Relaxed structures from a DFT study of F on Se's site in Ge4Se3S (P-1)

They can include metastable forms and reference structures, such as a clean host or a free molecule. Learned potentials proposed many of the starting structures, and made any amorphous part.

A periodic cell (FGe32S8Se23, charge +1), relaxed in r2SCAN+rVV10:
64
Lattice="-11.7588 0.0165 -0.0215 3.5389 -2.9523 -10.8487 -3.7098 -11.5476 0.0072" pbc="T T T"
Ge -7.065 -7.663 -9.574
Ge -11.59 -13.429 -9.512
Ge -5.815 -13.433 -9.543
Ge -1.148 -7.666 -9.539
Ge -4.522 -4.826 -9.453
Ge -9.305 -10.706 -9.447
Ge -3.394 -10.5 -9.406
Ge 1.386 -4.754 -9.444
Se -5.916 -10.889 -9.256
Se -7.064 -5.1 -9.253
Se -8.321 -13.827 -9.249
Se -2.38 -13.736 -9.21
F -11.194 -11.38 -9.228
Se -9.566 -8.132 -9.245
Se -3.659 -7.983 -9.239
Se -1.159 -5.135 -9.231
S -8.888 -10.958 -7.085
Se -6.604 -7.967 -7.064
S -9.96 -5.131 -7.097
S -4.099 -5.114 -7.072
S -3.066 -10.863 -6.989
Se -0.716 -7.928 -6.997
Se -7.562 -2.153 -7.038
Se -1.692 -2.2 -7.046
Ge -6.504 -10.507 -6.761
Ge -9.941 -7.56 -6.753
Ge -7.581 -4.728 -6.757
Ge -8.742 -13.368 -6.738
Ge -2.894 -13.283 -6.708
Ge -4.083 -7.527 -6.744
Ge -1.699 -4.753 -6.738
Ge -0.919 -10.263 -5.988
Ge -4.469 -9.749 -4.169
Ge -7.937 -6.937 -4.172
Ge -2.054 -6.813 -4.155
Ge -10.22 -9.753 -4.121
Ge -5.452 -3.949 -4.146
Ge 0.436 -3.934 -4.148
Ge -8.96 -1.169 -4.142
Ge -3.124 -1.179 -4.147
S -2.018 -9.311 -3.893
Se -11.296 -6.455 -3.863
Se -5.417 -6.503 -3.88
Se -10.165 -12.281 -3.831
Se -4.312 -12.278 -3.848
S -7.855 -9.358 -3.813
S -8.929 -3.567 -3.83
S -3.064 -3.588 -3.795
Se -4.858 -9.357 -1.665
Se -10.757 -9.346 -1.662
Se -8.374 -6.451 -1.667
Se -11.863 -3.551 -1.672
Se -9.429 -0.666 -1.676
Se -2.504 -6.47 -1.645
Se -5.965 -3.604 -1.641
Se -3.533 -0.685 -1.643
Ge -13.242 -9.713 -1.457
Ge -7.377 -9.703 -1.419
Ge -10.87 -6.803 -1.361
Ge -5.007 -6.829 -1.391
Ge -8.491 -3.919 -1.439
Ge -2.62 -3.924 -1.412
Ge -0.191 -1.042 -1.351
Ge -6.028 -1.074 -1.315

A periodic cell (FGe32S8Se23, charge -1), relaxed in r2SCAN+rVV10:
64
Lattice="-11.7588 0.0165 -0.0215 3.5389 -2.9523 -10.8487 -3.7098 -11.5476 0.0072" pbc="T T T"
F -1.123 -10.192 -9.552
Ge -5.901 -13.354 -9.535
Ge -3.155 -10.592 -9.484
Ge -6.982 -7.757 -9.543
Ge -1.016 -7.76 -9.542
Ge 1.391 -4.745 -9.459
Ge -4.51 -4.822 -9.441
Ge -11.629 -12.904 -9.303
Se -7.046 -5.17 -9.258
Se -8.386 -13.838 -9.174
Se -2.363 -13.733 -9.191
Se -6.039 -10.871 -9.223
Ge -9.653 -10.769 -9.176
Se -9.497 -8.186 -9.216
Se -3.537 -8.052 -9.241
Se -1.124 -5.111 -9.229
S -2.785 -10.952 -7.093
Se -0.595 -8.125 -7.053
S -9.943 -5.16 -7.111
S -4.056 -5.153 -7.082
S -8.842 -10.971 -6.955
Se -6.526 -8.013 -7.038
Se -7.571 -2.27 -6.992
Se -1.716 -2.19 -7.044
Ge -12.11 -10.687 -6.936
Ge -6.42 -10.569 -6.783
Ge -9.894 -7.58 -6.766
Ge -3.984 -7.584 -6.761
Ge -7.563 -4.845 -6.794
Ge -1.656 -4.737 -6.783
Ge -2.887 -13.327 -6.734
Ge -5.063 -1.844 -6.653
Ge -10.263 -9.74 -4.157
Ge -7.942 -6.948 -4.186
Ge -5.437 -3.942 -4.162
Ge -9.007 -1.114 -4.162
Ge -4.376 -9.704 -4.107
Ge -2.07 -6.916 -4.099
Ge 0.403 -3.941 -4.109
Ge -3.118 -1.156 -4.135
Se -5.409 -6.499 -3.928
Se -10.203 -12.261 -3.787
Se -4.315 -12.255 -3.831
S -7.861 -9.352 -3.814
S -1.992 -9.326 -3.787
Se -11.317 -6.471 -3.836
S -3.055 -3.573 -3.793
S -8.965 -3.539 -3.808
Se -8.372 -6.442 -1.673
Se -5.976 -3.594 -1.665
Se -9.455 -0.637 -1.651
Se -10.79 -9.339 -1.649
Se -4.907 -9.331 -1.621
Se -2.522 -6.452 -1.595
Se -11.877 -3.545 -1.636
Se -3.556 -0.672 -1.631
Ge -13.317 -9.652 -1.43
Ge -7.432 -9.679 -1.423
Ge -5.043 -6.79 -1.416
Ge -8.5 -3.914 -1.443
Ge -2.635 -3.913 -1.406
Ge -10.865 -6.82 -1.328
Ge -6.049 -1.069 -1.285
Ge -0.196 -1.02 -1.32

A periodic cell (FGe32S8Se23, atomic moments summing to 0.5 μB), relaxed in r2SCAN+rVV10:
64
Lattice="-11.7588 0.0165 -0.0215 3.5389 -2.9523 -10.8487 -3.7098 -11.5476 0.0072" pbc="T T T"
Ge -5.861 -13.426 -9.558
Ge -11.631 -13.309 -9.614
Ge -3.428 -10.547 -9.457
Ge -7.006 -7.689 -9.54
Ge -1.08 -7.679 -9.5
Ge -4.518 -4.822 -9.451
Ge 1.391 -4.771 -9.46
Ge -9.428 -10.709 -9.401
Se -2.388 -13.762 -9.26
Se -5.99 -10.897 -9.277
Se -1.141 -5.132 -9.258
Se -8.349 -13.836 -9.222
Se -9.513 -8.129 -9.237
Se -3.6 -8.02 -9.243
Se -7.047 -5.145 -9.243
F -0.188 -10.619 -8.513
S -8.882 -10.954 -7.085
S -3.005 -10.903 -7.095
S -9.953 -5.135 -7.105
S -4.063 -5.142 -7.08
Se -7.601 -2.184 -7.134
Se -1.705 -2.208 -7.067
Se -6.561 -7.997 -7.037
Se -0.702 -7.916 -6.979
Ge -2.896 -13.306 -6.766
Ge -6.479 -10.539 -6.771
Ge -9.926 -7.55 -6.751
Ge -1.661 -4.751 -6.764
Ge -7.573 -4.744 -6.76
Ge -8.815 -13.36 -6.717
Ge -0.625 -10.452 -6.694
Ge -4.026 -7.552 -6.738
Ge -10.252 -9.721 -4.152
Ge -4.377 -9.722 -4.153
Ge -7.934 -6.933 -4.167
Ge -5.457 -3.952 -4.152
Ge -9.016 -1.155 -4.176
Ge -3.114 -1.163 -4.163
Ge -2.069 -6.92 -4.116
Ge 0.403 -3.949 -4.125
Se -10.201 -12.262 -3.858
Se -4.316 -12.253 -3.832
S -7.865 -9.343 -3.826
S -1.991 -9.339 -3.83
Se -11.311 -6.473 -3.833
Se -5.421 -6.488 -3.845
S -8.96 -3.564 -3.831
S -3.069 -3.579 -3.804
Se -10.778 -9.351 -1.662
Se -4.892 -9.357 -1.654
Se -8.383 -6.439 -1.664
Se -5.982 -3.591 -1.659
Se -9.437 -0.66 -1.673
Se -3.569 -0.672 -1.668
Se -2.504 -6.465 -1.603
Se -11.867 -3.559 -1.649
Ge -13.297 -9.676 -1.481
Ge -8.507 -3.904 -1.456
Ge -7.416 -9.691 -1.442
Ge -2.624 -3.914 -1.422
Ge -6.064 -1.061 -1.35
Ge -10.874 -6.828 -1.327
Ge -4.998 -6.838 -1.332
Ge -0.165 -1.029 -1.308

A periodic cell (FGe32S8Se23, charge +1), relaxed in r2SCAN+rVV10:
64
Lattice="-11.7588 0.0165 -0.0215 3.5389 -2.9523 -10.8487 -3.7098 -11.5476 0.0072" pbc="T T T"
Ge -11.823 -13.369 -9.565
Ge -6.95 -7.647 -9.551
Ge -5.907 -13.416 -9.533
Ge -3.468 -10.548 -9.457
Ge -1.077 -7.669 -9.515
Ge -9.314 -10.573 -9.423
Ge -4.491 -4.802 -9.407
Ge 1.372 -4.829 -9.421
Se -7.017 -5.104 -9.251
Se -8.405 -13.817 -9.203
Se -2.52 -13.825 -9.229
Se -5.986 -10.895 -9.218
Se -0.099 -10.899 -9.191
Se -9.446 -8.041 -9.23
Se -3.579 -8.017 -9.213
Se -1.143 -5.143 -9.202
S -8.869 -10.915 -7.052
S -3.018 -10.919 -7.072
S -9.918 -5.176 -7.079
Se -6.533 -7.975 -7.031
Se -0.658 -8.005 -6.994
S -4.042 -5.141 -7.042
Se -7.578 -2.263 -6.988
Se -1.736 -2.208 -7.014
Ge -2.955 -13.319 -6.763
Ge -8.738 -13.314 -6.696
Ge -6.479 -10.506 -6.718
Ge -0.645 -10.524 -6.724
Ge -9.883 -7.59 -6.721
Ge -4.012 -7.563 -6.702
Ge -7.533 -4.857 -6.741
Ge -1.656 -4.756 -6.703
Ge -8.748 -1.392 -4.81
Ge -11.285 -3.956 -4.15
Ge -10.289 -9.771 -4.128
Ge -4.415 -9.702 -4.114
Ge -7.927 -6.929 -4.119
Ge -2.035 -6.934 -4.098
Ge -5.379 -3.978 -4.135
Ge -3.083 -1.172 -4.116
S -8.882 -3.643 -3.887
Se -10.154 -12.301 -3.835
Se -4.254 -12.237 -3.82
S -2.026 -9.371 -3.763
S -7.906 -9.343 -3.775
Se -11.28 -6.501 -3.817
Se -5.383 -6.518 -3.836
S -2.984 -3.581 -3.785
F -13.699 -11.718 -1.676
Se -11.746 -3.472 -1.661
Se -10.871 -9.423 -1.644
Se -4.944 -9.34 -1.614
Se -2.457 -6.459 -1.599
Se -8.367 -6.442 -1.615
Se -5.903 -3.639 -1.644
Se -3.55 -0.688 -1.602
Ge -8.441 -3.896 -1.485
Ge -13.427 -9.704 -1.432
Ge -7.467 -9.695 -1.41
Ge -2.525 -3.893 -1.409
Ge -0.141 -0.924 -1.355
Ge -10.88 -6.86 -1.31
Ge -4.976 -6.794 -1.322
Ge -6.055 -1.131 -1.317

A periodic cell (FGe32S8Se23, charge -1), relaxed in r2SCAN+rVV10:
64
Lattice="-11.7588 0.0165 -0.0215 3.5389 -2.9523 -10.8487 -3.7098 -11.5476 0.0072" pbc="T T T"
Ge -6.944 -7.654 -9.559
Ge -11.718 -13.44 -9.528
Ge -5.864 -13.441 -9.523
Ge -9.302 -10.591 -9.461
Ge -3.437 -10.561 -9.479
Ge -1.078 -7.66 -9.511
Ge -4.469 -4.816 -9.373
Ge 1.372 -4.812 -9.433
Se -8.372 -13.825 -9.252
Se -2.469 -13.834 -9.216
Se -5.954 -10.91 -9.227
Se -0.056 -10.93 -9.19
Se -9.441 -8.048 -9.24
Se -3.578 -8.034 -9.206
Se -7.006 -5.117 -9.246
Se -1.146 -5.138 -9.179
S -8.864 -10.927 -7.067
S -2.991 -10.931 -7.095
S -9.922 -5.148 -7.084
Se -6.539 -7.989 -7.035
Se -0.646 -8.003 -7.008
S -4.065 -5.139 -6.993
Se -7.616 -2.21 -7.022
Se -1.739 -2.207 -7.017
Ge -7.544 -4.758 -6.751
Ge -8.802 -13.346 -6.748
Ge -2.907 -13.33 -6.705
Ge -12.378 -10.537 -6.714
Ge -6.485 -10.529 -6.734
Ge -9.876 -7.566 -6.733
Ge -4.025 -7.57 -6.7
Ge -1.673 -4.742 -6.678
Ge -10.237 -9.79 -4.167
Ge -4.425 -9.636 -4.181
Ge -7.939 -6.981 -4.066
Ge -2.033 -6.835 -4.076
Ge -5.479 -3.94 -4.097
Ge 0.408 -3.919 -4.075
Ge -3.197 -1.121 -4.082
Ge -12.886 -12.496 -3.948
Se -4.361 -12.194 -3.923
Se -10.305 -12.294 -3.821
S -7.845 -9.423 -3.802
S -2.05 -9.279 -3.827
Se -11.274 -6.452 -3.818
Se -5.4 -6.498 -3.829
S -3.075 -3.545 -3.78
S -9.02 -3.391 -3.762
Ge -13.381 -10.174 -1.669
Se -10.881 -9.48 -1.722
Se -4.902 -9.329 -1.658
Se -8.364 -6.562 -1.643
Se -2.469 -6.4 -1.607
Se -5.995 -3.575 -1.619
Se -11.825 -3.396 -1.645
Ge 0.164 -0.825 -1.585
Se -3.514 -0.698 -1.616
Ge -7.422 -9.687 -1.421
Ge -2.607 -3.824 -1.404
Ge -8.586 -3.616 -1.373
Ge -10.824 -6.923 -1.326
Ge -4.987 -6.793 -1.332
F -8.566 -1.613 -1.32
Ge -6.1 -1.043 -1.317

A periodic cell (FGe32S8Se23, atomic moments summing to 0.5 μB), relaxed in r2SCAN+rVV10:
64
Lattice="-11.7588 0.0165 -0.0215 3.5389 -2.9523 -10.8487 -3.7098 -11.5476 0.0072" pbc="T T T"
Ge -11.767 -13.401 -9.481
Ge -5.899 -13.419 -9.509
Ge -1.069 -7.663 -9.504
Ge -6.954 -7.647 -9.538
Ge -9.326 -10.582 -9.439
Ge -3.457 -10.555 -9.427
Ge -4.493 -4.792 -9.393
Ge 1.38 -4.804 -9.428
Se -8.398 -13.81 -9.185
Se -2.497 -13.813 -9.196
Se -5.978 -10.898 -9.192
Se -0.091 -10.902 -9.178
Se -9.447 -8.035 -9.221
Se -3.572 -8.018 -9.198
Se -7.015 -5.108 -9.244
Se -1.138 -5.139 -9.188
S -2.996 -10.914 -7.052
S -9.915 -5.154 -7.077
S -8.871 -10.919 -7.041
Se -6.539 -7.981 -7.019
Se -0.654 -7.99 -6.99
S -4.041 -5.141 -7.029
Se -7.612 -2.226 -6.955
Se -1.742 -2.204 -6.999
Ge -8.789 -13.319 -6.676
Ge -2.947 -13.324 -6.713
Ge -6.491 -10.518 -6.698
Ge -0.616 -10.519 -6.697
Ge -9.881 -7.568 -6.72
Ge -4.021 -7.564 -6.688
Ge -7.534 -4.791 -6.732
Ge -1.657 -4.745 -6.685
Ge -8.897 -1.375 -4.417
Ge -10.322 -9.755 -4.071
Ge -4.407 -9.671 -4.117
Ge -7.931 -6.936 -4.102
Ge -2.059 -6.889 -4.094
Ge -11.281 -3.996 -4.122
Ge -5.398 -3.945 -4.101
Ge -3.108 -1.121 -4.076
S -8.853 -3.714 -3.868
Se -10.201 -12.294 -3.769
Se -4.281 -12.2 -3.842
Se -11.282 -6.528 -3.834
Se -5.389 -6.493 -3.817
S -3.007 -3.528 -3.772
S -7.93 -9.344 -3.747
S -2.046 -9.3 -3.719
F -9.595 -1.175 -2.363
Se -11.736 -3.517 -1.665
Se -10.889 -9.399 -1.601
Se -4.939 -9.333 -1.614
Se -8.368 -6.455 -1.601
Se -2.465 -6.411 -1.601
Se -5.903 -3.616 -1.607
Se -3.533 -0.672 -1.571
Ge -8.448 -3.918 -1.458
Ge -11.353 -0.87 -1.535
Ge -13.448 -9.702 -1.39
Ge -7.453 -9.684 -1.382
Ge -2.501 -3.853 -1.406
Ge -10.896 -6.857 -1.319
Ge -4.972 -6.798 -1.306
Ge -6.039 -1.1 -1.275

A periodic cell (FGe32S8Se23, charge +1), relaxed in r2SCAN+rVV10:
64
Lattice="-11.7588 0.0165 -0.0215 3.5389 -2.9523 -10.8487 -3.7098 -11.5476 0.0072" pbc="T T T"
Ge -0.289 -13.211 -10.171
Ge -5.929 -13.407 -9.523
Ge -1.057 -7.651 -9.481
Ge -6.972 -7.621 -9.5
Ge -9.344 -10.579 -9.406
Ge -3.47 -10.551 -9.389
Ge -4.495 -4.815 -9.439
Ge 1.406 -4.765 -9.368
Se -8.451 -13.829 -9.229
Se -2.541 -13.777 -9.164
Se -6.001 -10.883 -9.2
Se -0.112 -10.899 -9.154
Se -9.457 -8.031 -9.178
Se -3.575 -8.017 -9.211
Se -7.012 -5.073 -9.199
Se -1.116 -5.121 -9.166
S -8.906 -11 -7.04
S -3.065 -10.845 -6.992
Se -6.54 -7.978 -6.996
Se -0.643 -7.989 -6.969
S -9.856 -5.054 -7.031
S -4.054 -5.149 -7.047
F -7.069 -2.719 -6.994
Se -1.787 -2.192 -7.001
Ge -6.519 -10.543 -6.71
Ge -4.014 -7.571 -6.722
Ge -9.86 -7.487 -6.681
Ge -7.407 -4.674 -6.71
Ge -1.675 -4.747 -6.69
Ge -5.073 -1.903 -6.745
Ge -2.967 -13.251 -6.641
Ge -0.658 -10.525 -6.643
Ge -4.332 -9.776 -4.186
Ge -10.261 -9.74 -4.138
Ge -7.925 -6.93 -4.103
Ge -2.045 -6.919 -4.122
Ge -5.428 -3.982 -4.112
Ge -11.306 -3.949 -4.149
Ge -9.011 -1.153 -4.112
Ge -3.126 -1.184 -4.114
Se -10.212 -12.285 -3.864
Se -4.303 -12.293 -3.828
S -1.978 -9.371 -3.803
S -7.88 -9.347 -3.77
Se -11.282 -6.486 -3.84
Se -5.401 -6.523 -3.783
S -8.918 -3.559 -3.813
S -3.041 -3.591 -3.758
Se -10.802 -9.354 -1.637
Se -4.94 -9.322 -1.595
Se -8.367 -6.453 -1.615
Se -2.469 -6.462 -1.602
Se -11.828 -3.582 -1.636
Se -5.963 -3.597 -1.63
Se -9.435 -0.676 -1.634
Se -3.56 -0.687 -1.631
Ge -13.3 -9.687 -1.455
Ge -7.488 -9.71 -1.398
Ge -8.488 -3.916 -1.426
Ge -2.591 -3.927 -1.378
Ge -6.061 -1.074 -1.359
Ge -10.873 -6.813 -1.323
Ge -4.973 -6.758 -1.279
Ge -0.165 -1.095 -1.329

A periodic cell (FGe32S8Se23, charge -1), relaxed in r2SCAN+rVV10:
64
Lattice="-11.7588 0.0165 -0.0215 3.5389 -2.9523 -10.8487 -3.7098 -11.5476 0.0072" pbc="T T T"
Ge -5.692 -13.454 -9.467
Ge -9.293 -10.401 -9.535
Ge -1.044 -7.634 -9.487
Ge -6.944 -7.488 -9.465
Se -8.188 -13.823 -9.353
Ge -11.292 -13.276 -9.353
Ge -3.389 -10.588 -9.412
Ge -4.508 -4.798 -9.418
Se -0.049 -10.812 -9.341
Se -9.451 -7.9 -9.254
Ge 1.493 -4.748 -9.332
Se -5.899 -10.914 -9.208
Se -3.545 -8.053 -9.199
Se -1.087 -5.098 -9.191
Se -2.13 -13.794 -9.022
Se -7.033 -4.974 -9.032
Ge -9.507 -13.24 -7.217
S -8.925 -10.864 -7.198
S -2.929 -10.927 -7.055
S -4.023 -5.13 -7.056
Se -6.521 -8 -6.999
Se -0.637 -8.046 -6.988
S -10.026 -5.235 -6.985
Se -1.683 -2.218 -6.995
Ge -12.281 -10.588 -6.88
Ge -6.552 -10.57 -6.749
Ge -9.89 -7.624 -6.728
Ge -3.995 -7.547 -6.708
Ge -1.641 -4.763 -6.714
Ge -2.851 -13.339 -6.629
F -8.139 -2.961 -6.559
Ge -7.719 -4.747 -6.444
Ge -7.911 -6.951 -4.156
Ge -2.026 -6.976 -4.16
Ge -5.466 -3.931 -4.191
Ge -10.274 -9.736 -4.143
Ge -4.354 -9.725 -4.14
Ge 0.396 -3.964 -4.089
Ge -9.043 -1.164 -4.137
Ge -3.142 -1.123 -4.138
Se -10.215 -12.294 -3.913
Se -5.401 -6.489 -3.87
Se -4.317 -12.263 -3.82
S -7.876 -9.355 -3.802
S -1.987 -9.365 -3.758
Se -11.276 -6.5 -3.832
S -3.076 -3.545 -3.812
S -8.992 -3.566 -3.726
Se -4.899 -9.357 -1.653
Se -8.357 -6.456 -1.653
Se -2.496 -6.434 -1.677
Se -5.988 -3.57 -1.672
Se -10.749 -9.378 -1.649
Se -11.878 -3.551 -1.631
Se -9.454 -0.687 -1.632
Se -3.577 -0.671 -1.628
Ge -7.421 -9.686 -1.426
Ge -4.992 -6.833 -1.362
Ge -8.496 -3.925 -1.366
Ge -2.649 -3.906 -1.44
Ge -6.092 -1.041 -1.409
Ge -13.294 -9.716 -1.333
Ge -10.854 -6.851 -1.343
Ge -0.201 -1.022 -1.293

A periodic cell (FGe32S8Se23, atomic moments summing to 0.5 μB), relaxed in r2SCAN+rVV10:
64
Lattice="-11.7588 0.0165 -0.0215 3.5389 -2.9523 -10.8487 -3.7098 -11.5476 0.0072" pbc="T T T"
Ge -5.684 -13.411 -9.507
Ge -9.317 -10.415 -9.548
Ge -1.062 -7.628 -9.509
Ge -6.961 -7.494 -9.474
Se -8.176 -13.811 -9.407
Ge -3.404 -10.555 -9.414
Ge -4.517 -4.808 -9.423
Ge -11.471 -13.282 -9.31
Se -0.077 -10.832 -9.264
Ge 1.475 -4.782 -9.344
Se -5.916 -10.885 -9.229
Se -3.562 -8.023 -9.21
Se -9.466 -7.918 -9.229
Se -1.093 -5.095 -9.215
Se -2.21 -13.794 -9.059
Se -7.036 -4.982 -9.029
Ge -9.409 -13.249 -7.265
S -8.898 -10.886 -7.195
S -4.028 -5.103 -7.056
S -2.979 -10.886 -7.031
Se -6.535 -7.981 -6.999
Se -0.665 -8.016 -6.991
S -10.03 -5.194 -6.984
Se -1.708 -2.205 -7.014
Ge -6.51 -10.55 -6.755
Ge -12.354 -10.527 -6.763
Ge -9.91 -7.594 -6.709
Ge -4.011 -7.522 -6.708
Ge -1.641 -4.753 -6.733
Ge -2.895 -13.299 -6.61
F -8.095 -2.883 -6.642
Ge -7.723 -4.695 -6.443
Ge -10.255 -9.742 -4.163
Ge -5.443 -3.949 -4.154
Ge -4.351 -9.741 -4.13
Ge -7.912 -6.951 -4.135
Ge -2.031 -6.971 -4.118
Ge 0.415 -3.974 -4.099
Ge -9.012 -1.185 -4.14
Ge -3.127 -1.156 -4.116
Se -10.194 -12.3 -3.926
Se -5.396 -6.496 -3.855
Se -4.31 -12.285 -3.82
S -7.869 -9.368 -3.807
S -1.972 -9.378 -3.754
Se -11.277 -6.503 -3.841
S -8.963 -3.591 -3.757
S -3.049 -3.579 -3.781
Se -10.756 -9.371 -1.671
Se -4.896 -9.368 -1.651
Se -5.974 -3.585 -1.658
Se -8.35 -6.469 -1.635
Se -2.485 -6.463 -1.63
Se -11.854 -3.583 -1.622
Se -9.404 -0.72 -1.648
Se -3.549 -0.681 -1.63
Ge -13.259 -9.743 -1.379
Ge -7.411 -9.695 -1.429
Ge -8.485 -3.942 -1.38
Ge -2.626 -3.923 -1.407
Ge -6.069 -1.054 -1.418
Ge -10.852 -6.843 -1.345
Ge -4.989 -6.844 -1.348
Ge -0.155 -1.073 -1.311

A periodic cell (FGe32S8Se23, charge +1), relaxed in r2SCAN+rVV10:
64
Lattice="-11.7588 0.0165 -0.0215 3.5389 -2.9523 -10.8487 -3.7098 -11.5476 0.0072" pbc="T T T"
Ge -0.278 -13.255 -10.128
Ge -5.95 -13.42 -9.545
Ge -1.061 -7.665 -9.478
Ge -6.963 -7.637 -9.513
Ge -9.313 -10.589 -9.408
Ge -3.439 -10.567 -9.395
Ge -4.538 -4.823 -9.43
Ge 1.377 -4.776 -9.359
Se -8.485 -13.825 -9.22
Se -5.967 -10.896 -9.22
Se -9.445 -8.048 -9.175
Se -3.57 -8.032 -9.203
Se -7.044 -5.105 -9.2
Se -1.147 -5.138 -9.175
Se -2.544 -13.787 -9.127
Se -0.073 -10.944 -9.126
S -8.8 -10.996 -7.035
S -3.027 -10.874 -6.991
Se -6.518 -7.988 -7.007
Se -0.637 -8.001 -6.962
S -4.058 -5.177 -7.049
S -9.913 -5.098 -7.035
F -7.389 -2.786 -7.023
Se -1.863 -2.205 -7.003
Ge -12.384 -10.517 -6.657
Ge -6.42 -10.517 -6.72
Ge -4.002 -7.585 -6.71
Ge -9.862 -7.508 -6.678
Ge -1.695 -4.766 -6.697
Ge -7.476 -4.625 -6.696
Ge -4.884 -1.822 -6.734
Ge -2.991 -13.255 -6.609
Ge -9 -1.202 -4.156
Ge -10.243 -9.772 -4.136
Ge -4.35 -9.782 -4.124
Ge -7.928 -6.956 -4.118
Ge -2.06 -6.921 -4.11
Ge -11.328 -3.969 -4.145
Ge -5.451 -4.013 -4.115
Ge -3.139 -1.194 -4.105
Se -10.209 -12.321 -3.881
Se -4.322 -12.304 -3.83
S -7.863 -9.373 -3.754
S -1.993 -9.366 -3.791
Se -5.406 -6.555 -3.782
Se -11.298 -6.499 -3.829
S -8.934 -3.59 -3.814
S -3.057 -3.591 -3.761
Se -9.434 -0.703 -1.664
Se -10.808 -9.371 -1.64
Se -8.368 -6.482 -1.62
Se -2.473 -6.474 -1.589
Se -11.843 -3.593 -1.633
Se -5.972 -3.606 -1.626
Se -3.572 -0.712 -1.625
Ge -13.303 -9.72 -1.458
Se -4.936 -9.344 -1.549
Ge -7.489 -9.733 -1.381
Ge -8.49 -3.948 -1.42
Ge -2.609 -3.936 -1.381
Ge -6.077 -1.089 -1.356
Ge -10.869 -6.83 -1.32
Ge -4.975 -6.769 -1.268
Ge -0.157 -1.108 -1.328

A periodic cell (FGe32S8Se23, charge +1), relaxed in r2SCAN+rVV10:
64
Lattice="-11.7588 0.0165 -0.0215 3.5389 -2.9523 -10.8487 -3.7098 -11.5476 0.0072" pbc="T T T"
Ge -0.249 -13.25 -10.193
Ge -7 -7.576 -9.615
Ge -5.942 -13.361 -9.518
Ge -1.072 -7.667 -9.509
Ge -9.343 -10.604 -9.444
Ge -3.493 -10.544 -9.393
Ge -4.473 -4.765 -9.449
Ge 1.43 -4.828 -9.41
Se -9.478 -8.053 -9.269
Se -8.432 -13.798 -9.222
Se -2.482 -13.846 -9.179
Se -0.115 -10.921 -9.215
Se -6.027 -10.823 -9.171
Se -3.587 -8.014 -9.207
Se -1.09 -5.141 -9.169
Se -7.015 -5.015 -9.247
S -8.95 -10.912 -7.054
Se -6.588 -7.834 -7.051
S -9.828 -5.249 -7.054
S -4.03 -5.114 -7.057
S -3.039 -10.894 -7.022
Se -0.659 -8.064 -7.003
F -7.019 -2.163 -6.967
Se -1.726 -2.179 -7.01
Ge -9.891 -7.675 -6.753
Ge -7.463 -5.115 -6.757
Ge -2.922 -13.298 -6.672
Ge -0.634 -10.604 -6.709
Ge -6.618 -10.479 -6.694
Ge -4.027 -7.509 -6.722
Ge -1.652 -4.723 -6.695
Ge -5.217 -1.85 -6.703
Ge -4.313 -9.763 -4.183
Ge -11.262 -3.97 -4.174
Ge -10.259 -9.74 -4.13
Ge -7.929 -6.918 -4.081
Ge -2.028 -6.932 -4.142
Ge -5.435 -3.946 -4.139
Ge -8.962 -1.173 -4.135
Ge -3.098 -1.155 -4.148
Se -4.267 -12.284 -3.851
Se -11.267 -6.506 -3.851
Se -10.166 -12.282 -3.844
S -1.964 -9.368 -3.807
S -7.878 -9.332 -3.779
Se -5.41 -6.505 -3.808
S -8.882 -3.585 -3.822
S -3.04 -3.567 -3.807
Se -11.824 -3.579 -1.68
Se -9.409 -0.688 -1.652
Se -10.776 -9.353 -1.624
Se -4.924 -9.317 -1.608
Se -8.368 -6.451 -1.617
Se -2.477 -6.447 -1.644
Se -5.946 -3.585 -1.636
Se -3.529 -0.676 -1.647
Ge -13.274 -9.705 -1.454
Ge -7.465 -9.705 -1.399
Ge -8.471 -3.904 -1.434
Ge -2.597 -3.908 -1.432
Ge -0.142 -1.091 -1.366
Ge -10.879 -6.818 -1.334
Ge -4.974 -6.751 -1.302
Ge -6.025 -1.064 -1.335

A periodic cell (FGe32S8Se23, charge -1), relaxed in r2SCAN+rVV10:
64
Lattice="-11.7588 0.0165 -0.0215 3.5389 -2.9523 -10.8487 -3.7098 -11.5476 0.0072" pbc="T T T"
Ge -5.968 -13.341 -9.869
Ge -6.935 -7.576 -9.597
Ge -11.696 -13.493 -9.454
Ge -1.018 -7.79 -9.494
Ge -4.387 -4.709 -9.485
Ge -3.509 -10.61 -9.387
Ge -9.374 -10.529 -9.357
Se -9.47 -7.935 -9.361
Se -6.927 -5.016 -9.39
Ge 1.523 -4.865 -9.35
Se -2.457 -13.835 -9.191
Se -0.139 -10.953 -9.229
Se -6.05 -10.895 -9.173
Se -3.56 -8.067 -9.221
Se -1.006 -5.267 -9.227
Se -8.327 -13.76 -9.148
F -7.678 -2.257 -7.664
Se -1.639 -2.393 -7.236
S -9.737 -5.194 -7.069
S -3.944 -5.141 -7.088
S -3.032 -10.946 -7.038
S -9.17 -10.502 -7.018
Se -0.577 -8.121 -6.999
Se -6.638 -7.608 -7.038
Ge -7.333 -5.023 -6.88
Ge -12.353 -10.625 -6.776
Ge -9.75 -7.773 -6.81
Ge -1.553 -4.878 -6.77
Ge -2.873 -13.346 -6.727
Ge -6.803 -10.826 -6.71
Ge -4.088 -7.519 -6.738
Ge -7.778 -13.19 -6.554
Ge -5.284 -3.966 -4.33
Ge -10.224 -9.784 -4.196
Ge -4.351 -9.775 -4.193
Ge -11.248 -4.008 -4.185
Ge -8.958 -1.2 -4.16
Ge -7.883 -6.977 -4.147
Ge -1.988 -7.007 -4.146
Ge -2.971 -1.349 -4.069
Se -4.22 -12.351 -3.858
Se -10.143 -12.315 -3.94
Se -5.344 -6.561 -3.887
Se -11.232 -6.54 -3.854
S -7.845 -9.394 -3.833
S -1.955 -9.427 -3.805
S -2.898 -3.716 -3.763
S -8.863 -3.615 -3.849
Se -5.889 -3.617 -1.756
Se -4.879 -9.417 -1.674
Se -8.311 -6.497 -1.653
Se -11.764 -3.645 -1.672
Se -9.359 -0.714 -1.665
Se -3.501 -0.747 -1.665
Se -10.764 -9.388 -1.644
Se -2.432 -6.57 -1.636
Ge -7.383 -9.743 -1.468
Ge -8.391 -3.95 -1.478
Ge -13.286 -9.727 -1.429
Ge -4.954 -6.887 -1.379
Ge -2.525 -4.052 -1.365
Ge -6.015 -1.12 -1.442
Ge -10.826 -6.846 -1.342
Ge -0.103 -1.133 -1.339
